Relaxed point defects in Dy5Si2BO13 (P21/m)

Each is one defect in a periodic cell, named by the atoms that it adds and removes. Nearby atoms may have rearranged, and its site needn't be the most stable one. Unless it was free, the lattice is the bulk crystal's, which may come from another functional.

O in place of one Si atom (B6Dy30O79Si11, charge -6), loosely relaxed in r2SCAN:
126
Lattice="-9.1554 -6.7213 -0.0571 4.5052 -6.7213 -7.9761 4.6501 -6.7213 8.0333" pbc="T T T"
Dy 2.313 -8.398 -7.884
Dy -2.39 -11.776 -7.811
O -2.339 -13.289 -6.223
O -2.668 -10.389 -6.194
Dy -5.657 -11.893 -6.075
O 3.669 -7.487 -5.769
O 1.384 -8.596 -5.571
Dy -0.737 -10.172 -5.174
O 3.627 -9.966 -4.945
Si 2.838 -8.548 -4.854
O 1.789 -12.404 -4.7
O 1.536 -5.187 -4.716
O -4.531 -12.109 -4.176
O -0.777 -15.114 -4.093
O -0.807 -8.173 -4.053
O -0.51 -12.083 -4.004
O -3.475 -8.164 -3.863
O 5.67 -8.449 -3.804
O -2.332 -10.197 -3.447
O 2.865 -8.164 -3.275
Si 1.294 -11.899 -3.25
Si -2.046 -15.095 -3.095
Dy -4.511 -10.207 -3.091
Si 1.428 -5.04 -3.095
O 0.859 -10.345 -2.95
Si -2.024 -8.509 -3.007
O 0.61 -3.66 -2.808
Dy 4.35 -10.096 -2.583
O 2.912 -11.8 -2.473
Dy 4.511 -13.424 -2.366
Dy -4.54 -6.768 -2.428
Dy 4.498 -6.685 -2.431
O 0.589 -6.26 -2.445
O 2.845 -4.954 -2.306
O -1.98 -16.36 -2.056
O -2.146 -13.812 -2.093
O 0.753 -12.928 -2.068
Dy -1.289 -11.602 -1.952
O -2.233 -7.082 -2.033
Dy -7.945 -8.407 -1.877
Dy 1.144 -15.126 -1.798
Dy 0.946 -8.416 -1.769
Dy 7.969 -11.748 -1.714
O -1.26 -9.25 -1.66
Dy -1.277 -5.045 -1.673
O -3.671 -11.677 -1.307
O 5.456 -11.711 -1.185
O -4.272 -8.706 -1.225
O -3.786 -4.976 -1.213
O 4.808 -8.525 -1.019
O 4.885 -15.147 -0.895
O 2.824 -16.345 -0.774
O -6.144 -7.236 -0.822
O 2.831 -13.941 -0.712
O 2.687 -9.603 -0.744
O 2.841 -7.184 -0.696
O -6.525 -9.579 -0.622
B -5.503 -8.542 -0.383
B 3.517 -8.438 -0.282
B 3.548 -15.162 -0.217
Dy 2.114 -11.805 -0.194
Dy 2.253 -5.032 -0.052
O -0.021 -1.77 -0.089
O 0.014 -18.563 0.009
O -0.084 -15.159 -0.023
Dy -2.301 -15.144 -0.042
O -0.034 -11.471 0
Dy -2.256 -8.372 0.045
O 0.099 -5.014 0.037
B -3.544 -11.722 0.149
O 0.036 -8.153 0.208
B -3.475 -4.948 0.221
B 5.595 -11.737 0.275
O -2.454 -3.915 0.469
O -2.852 -12.989 0.622
O -2.817 -6.261 0.615
O 6.314 -12.972 0.743
O -2.78 -10.564 0.701
O 6.343 -10.547 0.793
O -4.846 -11.726 0.888
O 4.26 -11.746 0.945
O -5.11 -8.558 1.019
O -4.688 -4.807 1.04
O 3.617 -15.117 1.221
O 3.743 -8.449 1.168
Dy -7.911 -8.369 1.682
Dy 1.176 -15.13 1.784
Dy -1.142 -11.737 1.783
O 1.943 -12.972 1.905
Dy 1.266 -8.387 1.871
Dy -1.127 -5.131 1.852
O 2.128 -10.432 2.113
O 2.144 -6.311 2.061
O 2.086 -3.737 2.113
Dy -4.611 -6.713 2.286
O -3.027 -15.135 2.439
Dy 4.586 -13.508 2.393
Dy -4.491 -10.083 2.444
Dy 4.578 -6.721 2.392
O -0.763 -13.831 2.463
Dy 4.577 -10.14 2.497
O -2.913 -8.445 2.479
O -0.561 -7.165 2.637
O -0.71 -16.424 2.69
O -0.655 -9.753 2.765
Si 2.014 -11.784 3.016
Si -1.544 -15.087 3.088
Si 2.06 -5.038 3.082
O -3.011 -11.838 3.194
Si -1.455 -8.394 3.168
O 3.46 -11.867 3.754
O -5.652 -11.781 3.764
O 3.779 -8.342 3.873
O 0.789 -11.775 4.05
O 0.834 -5.096 4.107
O 1.154 -8.329 4.287
O -1.535 -15.065 4.697
Si -3 -11.789 4.83
O -1.528 -8.343 4.785
Si 2.62 -8.375 4.986
O -3.813 -10.46 5.286
O -3.824 -13.063 5.391
O -1.504 -11.777 5.415
Dy 0.02 -10.086 5.527
O 2.576 -9.704 5.906
O 2.636 -7.124 6.028

O in place of one Si atom (B6Dy30O79Si11, charge +3, atomic moments summing to 0.9 μB), loosely relaxed in r2SCAN:
126
Lattice="-9.1554 -6.7213 -0.0571 4.5052 -6.7213 -7.9761 4.6501 -6.7213 8.0333" pbc="T T T"
O -1.967 -9.736 -6.268
O 1.535 -8.321 -5.528
Dy 0.114 -10.083 -5.38
O 3.751 -9.71 -5.336
O 3.895 -7.089 -5.346
O -2.661 -11.746 -4.866
Si 3.011 -8.354 -4.831
O 1.531 -5.065 -4.781
O 1.552 -11.78 -4.721
O -1.467 -11.743 -4.183
O -3.733 -11.734 -4.083
O -0.779 -15.141 -4.04
O -0.724 -8.338 -4.014
O 5.664 -8.46 -3.76
O -3.45 -8.376 -3.799
O 2.973 -8.378 -3.214
Si 1.56 -5.021 -3.155
Si -2.054 -15.142 -3.058
Si 1.446 -11.777 -3.096
Si -2.009 -8.367 -3.043
O 0.519 -13.062 -2.749
O 0.567 -10.46 -2.742
O 0.744 -6.304 -2.59
O 3.085 -5.004 -2.576
O 0.724 -3.733 -2.644
Dy -4.588 -6.69 -2.519
Dy 4.566 -13.43 -2.398
O 2.887 -11.799 -2.37
Dy 4.521 -10.111 -2.442
Dy -4.547 -10.018 -2.407
Dy 4.565 -6.771 -2.37
O -2.153 -13.825 -2.086
O -2.056 -16.416 -2.039
O -2.098 -9.665 -2.043
O -2.067 -7.085 -2.019
Dy 1.039 -15.136 -1.891
Dy 1.087 -1.662 -1.883
Dy 1.123 -8.392 -1.827
Dy -1.132 -5.012 -1.811
Dy 8.001 -11.774 -1.683
Dy -1.272 -11.762 -1.629
O -3.741 -11.756 -1.22
O 5.401 -11.751 -1.164
O -3.942 -5.019 -1.116
O 4.831 -8.446 -0.965
O 2.764 -16.381 -0.884
O 4.779 -15.117 -0.894
O -4.333 -8.378 -0.901
O -6.359 -7.141 -0.914
O -6.397 -9.554 -0.699
O 2.764 -9.614 -0.708
O 2.823 -7.182 -0.707
O 2.684 -13.983 -0.618
B 3.428 -15.211 -0.369
B -5.696 -8.308 -0.398
B 3.533 -8.421 -0.232
O -0.111 -15.072 -0.069
O -0.086 -1.712 -0.059
Dy -2.296 -15.148 0.023
O 0.088 -11.818 0.046
Dy 2.291 -11.748 0.026
O -0.028 -8.482 -0.011
Dy 2.273 -5.058 -0.022
O 0.07 -5.005 0.011
Dy -2.272 -1.693 0.005
O 0.23 -18.448 0.066
Dy -2.213 -8.364 0.05
B -3.538 -11.751 0.236
B 5.631 -11.764 0.274
B -3.599 -5.027 0.301
O -2.718 -10.567 0.647
O -2.795 -12.98 0.666
O 6.413 -12.964 0.711
O 6.394 -10.562 0.735
O -2.816 -6.243 0.722
O -2.809 -3.826 0.732
O 4.343 -11.781 1.028
O -4.828 -11.713 0.973
O -4.839 -5.032 1.138
O 3.563 -15.375 1.207
O 3.73 -8.424 1.206
O -5.642 -8.167 1.176
Dy 1.045 -14.915 1.749
O -6.492 -7.043 1.7
Dy -1.118 -18.469 1.778
Dy -1.158 -11.756 1.842
Dy 1.191 -8.422 1.796
Dy -1.134 -5.074 1.802
Dy 1.046 -1.888 1.771
O 2.072 -6.354 2.018
O 2.148 -13.03 2.094
O 2.097 -10.47 2.082
O 2.097 -3.805 2.074
O -2.964 -15.136 2.491
Dy 4.62 -10.069 2.498
O -3.001 -8.489 2.469
O -0.72 -7.195 2.454
Dy 4.576 -6.75 2.467
O -0.619 -16.395 2.579
Dy 4.639 -13.379 2.567
Dy -4.566 -10.159 2.606
Dy -4.412 -6.717 2.59
O -0.707 -13.787 2.712
O -0.679 -9.771 2.796
Si 2.072 -11.743 3.096
Si -1.509 -8.424 3.145
Si 1.982 -5.105 3.064
Si -1.488 -15.146 3.167
O -3.049 -11.814 3.172
O 3.524 -11.74 3.831
O 3.396 -5.113 3.864
O 3.873 -8.403 3.988
O 0.675 -5.094 4.005
O 0.857 -11.768 4.131
O 1.17 -8.344 4.222
O -1.49 -15.193 4.785
Si -3.035 -11.779 4.798
O -1.546 -8.256 4.756
Si 2.611 -8.39 4.98
O -3.871 -10.445 5.197
O -3.865 -13.04 5.365
O -1.546 -11.758 5.422
Dy 0.034 -10.078 5.47
O 2.52 -9.7 5.963
O 2.559 -7.123 6.012
Dy -2.064 -11.757 7.898

O in place of one Si atom (B6Dy30O79Si11, charge +1, atomic moments summing to 0.8 μB), loosely relaxed in r2SCAN:
126
Lattice="-9.1554 -6.7213 -0.0571 4.5052 -6.7213 -7.9761 4.6501 -6.7213 8.0333" pbc="T T T"
O -2.332 -13.303 -6.177
O -2.315 -10.205 -6.184
Dy -0.046 -10.065 -5.566
O 1.541 -8.364 -5.524
O 3.803 -9.698 -5.316
O 3.873 -7.078 -5.316
O -2.679 -11.757 -4.781
O 1.428 -11.763 -4.763
Si 3.009 -8.369 -4.826
O 1.487 -5.081 -4.787
O -1.417 -11.756 -4.163
O -0.784 -15.131 -4.059
O -0.748 -8.378 -4.051
O -3.7 -11.762 -3.941
O -3.447 -8.374 -3.8
O 5.681 -8.427 -3.743
O 2.971 -8.39 -3.205
Si 1.536 -5.034 -3.164
Si 1.416 -11.764 -3.137
Si -2.03 -15.129 -3.047
Si -2.003 -8.393 -3.047
O 0.557 -13.052 -2.656
O 0.726 -3.727 -2.651
O 0.569 -10.472 -2.644
O 3.072 -5.028 -2.612
O 2.903 -11.764 -2.485
Dy 4.525 -10.101 -2.463
Dy -4.59 -6.707 -2.488
O 0.738 -6.297 -2.538
Dy 4.533 -13.438 -2.438
Dy -4.579 -10.025 -2.419
Dy 4.557 -6.778 -2.363
O -2.058 -16.41 -2.036
O -2.115 -13.838 -2.044
O -2.094 -9.686 -2.045
O -2.029 -7.12 -2.023
Dy -8.015 -8.397 -1.876
Dy 1.108 -15.123 -1.835
Dy 1.121 -8.399 -1.821
Dy -1.16 -5.029 -1.784
Dy 7.98 -11.763 -1.724
Dy -1.247 -11.764 -1.647
O -3.744 -11.768 -1.213
O 5.389 -11.751 -1.174
O -3.728 -5.027 -1.223
O 4.846 -15.107 -0.967
O -4.287 -8.384 -0.974
O 4.846 -8.449 -0.95
O 2.816 -16.333 -0.765
O -6.332 -9.625 -0.768
O -6.334 -7.192 -0.796
O 2.774 -13.911 -0.707
O 2.772 -9.612 -0.703
O 2.831 -7.184 -0.709
B 3.532 -15.129 -0.272
B -5.614 -8.39 -0.297
B 3.545 -8.42 -0.223
O 0.087 -18.483 0.025
Dy -2.26 -15.143 0.034
O -0.066 -15.102 -0.019
Dy 2.266 -11.749 -0.023
Dy -2.221 -8.384 0.041
O -0.027 -8.423 0.005
Dy 2.247 -5.061 -0.031
O 0.051 -5.006 0.038
Dy -2.252 -1.677 0.006
O -0.051 -1.701 -0.009
O 0.064 -11.779 0.066
B -3.549 -11.767 0.24
B -3.537 -5.033 0.222
B 5.598 -11.756 0.265
O -2.791 -12.982 0.689
O 6.357 -12.969 0.721
O -2.767 -10.567 0.677
O 6.366 -10.557 0.739
O -2.779 -6.243 0.687
O -2.791 -3.816 0.695
O -4.824 -5.04 0.949
O -4.847 -11.762 0.959
O 4.304 -11.753 1.002
O 3.711 -15.136 1.186
O -5.467 -8.4 1.157
O 3.738 -8.413 1.213
Dy 1.144 -15.024 1.786
Dy 8.003 -11.769 1.845
Dy 1.188 -8.413 1.811
Dy -1.16 -5.042 1.828
Dy 1.142 -1.777 1.803
Dy -1.146 -11.762 1.868
O 2.096 -13.023 2.049
O 2.078 -6.348 2.036
O 2.074 -3.794 2.042
O 2.096 -10.464 2.07
Dy -4.57 -6.73 2.419
O -2.959 -15.155 2.491
Dy 4.587 -13.432 2.468
Dy -4.577 -10.099 2.456
Dy 4.596 -10.088 2.507
O -2.99 -8.421 2.456
Dy 4.599 -6.734 2.495
O -0.688 -13.836 2.643
O -0.695 -7.117 2.583
O -0.63 -16.453 2.654
O -0.679 -9.711 2.67
Si 2.033 -11.75 3.069
Si -1.51 -8.401 3.138
Si 2.009 -5.075 3.053
Si -1.479 -15.157 3.162
O -3.016 -11.763 3.205
O 3.469 -11.771 3.835
O 3.439 -5.062 3.825
O 3.857 -8.396 3.952
O 0.738 -5.061 4.036
O 0.773 -11.765 4.058
O 1.177 -8.385 4.227
O -1.493 -15.134 4.782
Si -3.022 -11.767 4.831
O -1.542 -8.358 4.757
Si 2.624 -8.389 4.978
O -3.839 -13.068 5.342
O -3.845 -10.468 5.339
O -1.534 -11.764 5.482
Dy 0.041 -10.07 5.523
O 2.589 -9.678 5.978
O 2.577 -7.106 5.984
Dy -2.214 -11.756 7.956

O in place of one Si atom (B6Dy30O79Si11, charge -1, atomic moments summing to 0.9 μB), loosely relaxed in r2SCAN:
126
Lattice="-9.1554 -6.7213 -0.0571 4.5052 -6.7213 -7.9761 4.6501 -6.7213 8.0333" pbc="T T T"
Dy 2.196 -8.39 -7.923
O -2.443 -10.299 -6.239
O -2.405 -13.109 -5.841
Dy -0.283 -10.093 -5.68
O 1.551 -8.416 -5.461
O 3.845 -9.72 -5.351
O 3.922 -7.139 -5.293
O 1.415 -11.747 -4.792
Si 3.034 -8.423 -4.815
O 1.603 -4.983 -4.695
O -2.526 -12.566 -4.548
O -1.312 -11.919 -4.234
O -0.893 -8.446 -4.17
O -4.473 -11.524 -4.055
O -0.642 -15.197 -4
O -3.353 -15.226 -3.848
O -3.547 -8.446 -3.816
Si 1.453 -11.727 -3.167
O 3.044 -8.388 -3.185
Si -2.086 -8.453 -3.102
Si 1.5 -5.099 -3.077
Si -1.936 -15.18 -3.041
Dy -4.427 -13.403 -2.773
O 0.631 -6.436 -2.751
O 0.668 -13.03 -2.611
O 2.956 -11.698 -2.553
O 0.582 -10.464 -2.643
Dy -4.63 -6.711 -2.61
Dy 4.548 -13.403 -2.512
O 0.669 -3.833 -2.502
Dy -4.646 -10.094 -2.355
Dy 4.579 -10.044 -2.344
O 2.92 -5.194 -2.279
O -2.036 -13.863 -2.083
O -2.129 -9.717 -2.069
O -2.094 -7.153 -2.11
O -2.053 -16.414 -1.971
Dy 1.171 -15.099 -1.843
Dy 1.135 -8.428 -1.814
Dy -1.227 -5.065 -1.81
Dy 1.091 -1.702 -1.814
Dy -1.185 -11.785 -1.696
Dy 7.979 -11.788 -1.676
O -3.668 -11.841 -1.269
O -3.704 -5.071 -1.277
O 4.909 -15.053 -1.064
O 5.428 -11.79 -1.132
O -4.379 -8.29 -1.001
O 4.79 -8.231 -0.967
O 2.898 -16.264 -0.775
O 2.856 -13.852 -0.777
O 2.886 -9.672 -0.692
O -6.368 -9.624 -0.712
O -6.531 -7.211 -0.658
O 2.524 -7.327 -0.435
B 3.631 -15.041 -0.308
B -5.675 -8.357 -0.271
B 3.535 -8.386 -0.185
Dy 2.223 -18.315 0.047
O -0.009 -14.986 -0.05
Dy 2.292 -11.775 -0.016
O 0.082 -11.734 0.049
O -0.097 -8.488 -0.04
Dy -2.267 -8.398 -0.033
O 0.019 -5.148 0.008
Dy 2.226 -5.101 0.006
O -0.108 -1.778 -0.004
O 0.03 -18.59 0.065
Dy -2.222 -15.125 0.054
B -3.514 -11.818 0.189
B -3.559 -5.068 0.165
B 5.63 -11.78 0.322
O -2.813 -10.55 0.632
O -2.844 -3.835 0.648
O -2.697 -12.958 0.689
O -2.781 -6.261 0.662
O 6.403 -12.962 0.8
O 6.344 -10.537 0.766
O -4.821 -11.835 0.905
O -4.853 -5.128 0.872
O 4.329 -11.793 1.05
O 3.904 -15.001 1.112
O -5.446 -8.388 1.178
O 3.802 -8.415 1.252
Dy 1.245 -8.361 1.699
Dy 1.175 -1.736 1.738
Dy 1.216 -15.14 1.801
Dy -1.194 -5.014 1.788
Dy -1.034 -18.416 1.938
Dy -1.122 -11.717 1.852
O 2.113 -10.449 2.024
O 2.067 -3.781 2.012
O 2.077 -13.03 2.052
O 2.146 -6.334 2.156
O -0.737 -16.182 2.306
Dy -4.548 -10.089 2.336
O -2.926 -8.412 2.386
Dy -4.493 -6.738 2.385
O -3.002 -15.047 2.497
Dy -4.558 -13.428 2.522
Dy 4.642 -10.083 2.482
Dy 4.67 -13.441 2.557
O -0.612 -9.675 2.607
O -0.65 -7.058 2.599
O -0.769 -13.643 2.949
Si 2.062 -11.728 3.033
Si -1.452 -8.381 3.084
Si 2.048 -5.005 3.095
Si -1.522 -15.061 3.159
O -3.007 -11.589 3.232
O -5.662 -11.653 3.78
O 3.495 -11.733 3.805
O 3.916 -8.452 4.005
O 0.836 -11.706 4.063
O 0.82 -4.986 4.115
O 1.224 -8.361 4.182
O -1.516 -8.373 4.703
O -1.558 -15.318 4.762
Si -3.004 -11.748 4.855
Si 2.64 -8.413 4.979
O -3.802 -13.116 5.198
O -1.503 -11.761 5.471
Dy 0.077 -10.061 5.508
O -3.796 -10.542 5.594
O 2.547 -9.708 5.964
O 2.65 -7.129 5.986

O in place of one Si atom (B6Dy30O79Si11, charge -3, atomic moments summing to 0.9 μB), loosely relaxed in r2SCAN:
126
Lattice="-9.1554 -6.7213 -0.0571 4.5052 -6.7213 -7.9761 4.6501 -6.7213 8.0333" pbc="T T T"
Dy -2.404 -11.792 -7.852
Dy 2.274 -8.382 -7.903
O -2.357 -13.377 -6.3
O -2.545 -10.368 -6.177
Dy -5.668 -11.886 -6.073
O 3.658 -7.462 -5.773
O 1.41 -8.623 -5.559
Dy -0.444 -10.11 -5.371
O 3.712 -9.94 -5.008
Si 2.88 -8.552 -4.863
O 1.385 -11.883 -4.785
O 1.553 -5.139 -4.657
O -4.55 -12.115 -4.155
O -0.849 -15.103 -4.15
O -1.345 -12.061 -4.137
O -2.054 -10.902 -3.901
O -3.288 -8.406 -3.882
O -0.64 -8.191 -3.93
O 5.62 -8.38 -3.779
O 2.864 -8.221 -3.272
Si 1.432 -11.791 -3.171
Si -2.077 -15.093 -3.109
Dy -4.41 -10.26 -3.054
Si -1.938 -8.267 -2.983
Si 1.464 -4.982 -3.034
O 0.613 -10.461 -2.731
O 0.607 -3.631 -2.731
Dy 4.5 -10.074 -2.558
O 0.64 -13.032 -2.49
O 2.938 -11.767 -2.538
Dy -4.591 -6.766 -2.508
Dy 4.566 -13.43 -2.38
Dy 4.474 -6.689 -2.411
O 0.649 -6.206 -2.358
O 2.887 -4.857 -2.244
O -2.09 -16.415 -2.129
O -2.09 -13.867 -2.035
O -2.184 -6.978 -2.027
O -1.786 -9.475 -1.902
Dy -7.94 -8.368 -1.866
Dy 1.144 -15.124 -1.827
Dy 1.026 -8.377 -1.782
Dy -1.223 -11.746 -1.696
Dy 7.975 -11.749 -1.717
Dy -1.233 -4.929 -1.635
O -3.623 -11.706 -1.314
O -4.348 -8.711 -1.306
O -3.787 -5.028 -1.261
O 5.393 -11.714 -1.131
O 4.805 -8.494 -0.986
O 4.86 -15.128 -0.919
O -6.103 -7.171 -0.857
O 2.787 -16.3 -0.73
O 2.809 -13.883 -0.69
O 2.703 -9.616 -0.727
O 2.786 -7.208 -0.672
O -6.603 -9.459 -0.431
B -5.502 -8.481 -0.389
B 3.516 -8.445 -0.251
B 3.544 -15.125 -0.223
O -0.088 -1.765 -0.131
O 0.01 -18.519 0.021
Dy -2.292 -15.169 -0.035
O -0.086 -15.136 -0.047
Dy 2.263 -11.754 -0.028
Dy -2.444 -8.433 0.028
Dy 2.254 -4.991 -0.006
O 0.068 -11.716 0.058
O -0.104 -8.338 0.079
O 0.094 -4.973 0.128
B -3.502 -11.744 0.158
B -3.509 -4.999 0.168
B 5.602 -11.725 0.318
O -2.511 -3.927 0.425
O -2.788 -12.996 0.624
O -2.861 -6.284 0.647
O -2.702 -10.6 0.683
O 6.29 -12.974 0.784
O 6.374 -10.553 0.805
O -4.808 -11.726 0.874
O -4.89 -8.496 0.947
O -4.745 -4.85 0.949
O 4.29 -11.703 1.04
O 3.693 -15.089 1.229
O 3.737 -8.458 1.196
Dy 1.217 -15.135 1.72
Dy 1.158 -1.735 1.706
Dy 1.189 -8.383 1.798
Dy -1.213 -5.112 1.843
Dy -1.103 -11.756 1.872
O 2.081 -13.02 2.012
O 2.116 -6.313 2.04
O 2.086 -10.452 2.079
O 2.168 -3.726 2.167
Dy -4.696 -6.736 2.251
O -2.957 -15.121 2.435
Dy 4.625 -13.448 2.438
Dy 4.6 -6.725 2.384
Dy -4.504 -10.093 2.477
O -0.657 -13.823 2.63
Dy 4.623 -10.095 2.567
O -2.954 -8.419 2.563
O -0.652 -7.107 2.649
O -0.62 -16.421 2.656
O -0.652 -9.717 2.735
Si -1.483 -15.123 3.108
Si 2.043 -11.764 3.054
Si 2.084 -5.064 3.092
O -3 -11.835 3.194
Si -1.473 -8.392 3.186
O -5.619 -11.848 3.757
O 3.473 -11.787 3.822
O 3.851 -8.318 3.924
O 0.771 -11.773 4.025
O 0.878 -5.095 4.141
O 1.181 -8.307 4.214
O -1.499 -15.18 4.719
Si -3.003 -11.759 4.828
O -1.487 -8.342 4.807
Si 2.624 -8.344 4.962
O -3.831 -10.422 5.242
O -3.804 -13.021 5.441
O -1.505 -11.738 5.413
Dy 0.048 -10.08 5.524
O 2.528 -9.666 5.893
O 2.576 -7.09 6.01

O in place of one Si atom (B6Dy30O79Si11, charge -5, atomic moments summing to 0.9 μB), loosely relaxed in r2SCAN:
126
Lattice="-9.1554 -6.7213 -0.0571 4.5052 -6.7213 -7.9761 4.6501 -6.7213 8.0333" pbc="T T T"
Dy 2.291 -8.404 -7.897
Dy -2.373 -11.774 -7.739
O -0.175 -11.513 -6.9
O -2.332 -13.37 -6.239
Dy -5.681 -11.892 -6.078
O -2.612 -10.396 -6.05
O 3.645 -7.481 -5.783
O 1.374 -8.614 -5.573
Dy -0.614 -10.147 -5.131
O 3.638 -9.955 -4.959
Si 2.832 -8.549 -4.863
O 1.783 -12.41 -4.682
O 1.532 -5.148 -4.695
O -4.51 -12.108 -4.183
O -0.811 -15.134 -4.125
O -0.543 -12.084 -3.985
O -0.727 -8.127 -3.979
O -3.429 -8.152 -3.904
O 5.638 -8.439 -3.8
O -2.243 -10.14 -3.335
O 2.859 -8.145 -3.29
Si 1.337 -11.891 -3.226
Si -2.066 -15.12 -3.115
Dy -4.505 -10.204 -3.133
Si 1.43 -4.996 -3.073
O 0.88 -10.332 -2.991
Si -2.012 -8.404 -3.016
O 0.6 -3.635 -2.752
Dy 4.378 -10.104 -2.58
O 2.925 -11.795 -2.459
Dy -4.564 -6.745 -2.477
Dy 4.53 -13.43 -2.355
Dy 4.49 -6.677 -2.434
O 0.612 -6.216 -2.4
O 2.863 -4.894 -2.3
O -2.025 -16.394 -2.086
O -2.135 -13.85 -2.091
O 0.769 -12.927 -2.068
O -2.241 -7.063 -2.012
Dy -1.265 -11.717 -1.904
Dy -7.937 -8.376 -1.864
Dy 1.161 -15.133 -1.8
Dy 0.987 -8.39 -1.838
Dy 7.981 -11.757 -1.705
O -1.316 -9.299 -1.659
Dy -1.271 -5.009 -1.636
O -3.652 -11.694 -1.321
O -4.304 -8.734 -1.322
O 5.456 -11.716 -1.186
O -3.82 -4.987 -1.199
O 4.785 -8.514 -1.022
O 4.871 -15.163 -0.891
O -6.099 -7.2 -0.839
O 2.793 -16.345 -0.728
O 2.831 -13.943 -0.695
O 2.661 -9.598 -0.742
O 2.796 -7.19 -0.699
O -6.558 -9.509 -0.509
B -5.485 -8.512 -0.399
B 3.495 -8.438 -0.285
B 3.543 -15.166 -0.199
Dy 2.128 -11.807 -0.176
Dy 2.253 -5.011 -0.052
O -0.055 -1.771 -0.11
O 0.032 -18.532 0.037
Dy -2.306 -15.162 -0.049
O -0.089 -15.167 -0.04
O -0.03 -11.517 0.01
B -3.541 -11.742 0.141
Dy -2.469 -8.39 0.071
O -0.096 -8.247 0.092
O 0.106 -5.015 0.075
B -3.487 -4.955 0.227
B 5.593 -11.733 0.272
O -2.446 -3.926 0.447
O -2.842 -13.003 0.606
O -2.834 -6.258 0.636
O -2.782 -10.588 0.701
O 6.299 -12.974 0.752
O 6.349 -10.553 0.785
O -4.849 -11.742 0.869
O 4.259 -11.729 0.942
O -4.903 -8.524 0.939
O 3.625 -15.113 1.243
O 3.722 -8.449 1.163
Dy -7.972 -8.414 1.678
Dy 1.201 -15.14 1.759
Dy -1.152 -11.745 1.796
Dy 1.217 -8.403 1.788
O 1.97 -12.974 1.916
Dy -1.139 -5.142 1.863
O 2.118 -6.319 2.032
O 2.117 -10.425 2.107
O 2.129 -3.733 2.139
Dy -4.617 -6.719 2.322
O -3.015 -15.135 2.413
Dy 4.589 -13.482 2.384
Dy -4.505 -10.101 2.447
Dy 4.569 -6.733 2.377
O -0.74 -13.828 2.48
Dy 4.573 -10.123 2.494
O -2.92 -8.471 2.515
O -0.576 -7.198 2.564
O -0.692 -16.423 2.676
O -0.643 -9.769 2.768
Si 2.026 -11.775 3.018
Si -1.538 -15.089 3.072
Si 2.054 -5.064 3.077
O -3.037 -11.852 3.185
Si -1.449 -8.411 3.164
O 3.476 -11.848 3.749
O 3.491 -5.112 3.826
O 3.814 -8.338 3.89
O 0.808 -11.774 4.058
O 0.809 -5.111 4.08
O 1.167 -8.308 4.239
O -1.538 -15.082 4.683
Si -3.006 -11.775 4.821
O -1.499 -8.333 4.785
Si 2.62 -8.369 4.966
O -3.826 -10.442 5.255
O -3.815 -13.037 5.428
O -1.498 -11.75 5.367
Dy 0.038 -10.086 5.514
O 2.537 -9.706 5.88
O 2.617 -7.126 6.025
